Relaxed crystal structures

Sr5Cu2O8 (I4/mmm), relaxed in r2SCAN:
{"group": "I4/mmm", "cell": {"a": 8.067, "c": 6.519}, "sites": [["Sr", "2a", 0, 0, 0], ["Sr", "8h", 0.2761, 0.2761, 0], ["Cu", "4d", 0, 0.5, 0.25], ["O", "16n", 0, 0.2689, 0.2344]]}

Sr2CuO4 (I4/mmm), relaxed in r2SCAN:
{"group": "I4/mmm", "cell": {"a": 3.847, "c": 12.261}, "sites": [["Sr", "4e", 0, 0, 0.3592], ["Cu", "2a", 0, 0, 0], ["O", "4c", 0, 0.5, 0], ["O", "4e", 0, 0, 0.156]]}

SrReO4 (Pbcn), relaxed in r2SCAN:
{"group": "Pbcn", "cell": {"a": 5.551, "b": 12.645, "c": 5.152}, "sites": [["Sr", "4c", 0, 0.3541, 0.25], ["Re", "4c", 0, 0.0824, 0.25], ["O", "8d", 0.2055, 0.9636, 0.4949], ["O", "8d", 0.1849, 0.1793, 0.411]]}
